Relaxed crystal structures

KSbSe2 (P2/c), relaxed in PBE:
{"group": "P2/c", "cell": {"a": 6.68, "b": 6.623, "c": 13.541, "beta": 112.57}, "sites": [["K", "4g", 0.1368, 0.2371, 0.1207], ["Sb", "4g", 0.4193, 0.3002, 0.8785], ["Se", "4g", 0.2127, 0.2723, 0.6449], ["Se", "4g", 0.3706, 0.3105, 0.3863]]}

K3SbSe4 (I-43m), relaxed in PBE:
{"group": "I-43m", "cell": {"a": 8.156}, "sites": [["Sb", "2a", 0, 0, 0], ["K", "6b", 0, 0.5, 0.5], ["Se", "8c", 0.179, 0.179, 0.179]]}

K3SbO4 (P2/c), relaxed in PBE:
{"group": "P2/c", "cell": {"a": 6.626, "b": 7.473, "c": 5.789, "beta": 108.52}, "sites": [["Sb", "2e", 0, 0.1139, 0.25], ["K", "2e", 0, 0.6119, 0.25], ["K", "2f", 0.5, 0.8906, 0.25], ["K", "2f", 0.5, 0.3733, 0.25], ["O", "4g", 0.1693, 0.0875, -0.0054], ["O", "4g", 0.2084, 0.296, 0.4286]]}

K3SbO4 (I-42m), relaxed in PBE:
{"group": "I-42m", "cell": {"a": 5.805, "c": 10.813}, "sites": [["Sb", "2a", 0, 0, 0], ["K", "2b", 0, 0, 0.5], ["K", "4d", 0, 0.5, 0.25], ["O", "8i", 0.1906, 0.1906, 0.1015]]}

KSbCl6 (R-3), relaxed in PBE:
{"group": "R-3", "cell": {"a": 6.94, "c": 19.039}, "sites": [["Sb", "3a", 0, 0, 0], ["K", "3b", 0, 0, 0.5], ["Cl", "18f", 0.311, 0.2496, 0.073]]}

KLi2Sb (Pmmn), relaxed in PBE:
{"group": "Pmmn", "origin": 2, "cell": {"a": 4.78, "b": 7.087, "c": 6.61}, "sites": [["Sb", "2a", 0.25, 0.25, 0.1742], ["K", "2b", 0.25, 0.75, 0.3951], ["Li", "4e", 0.25, 0.5534, 0.9021]]}
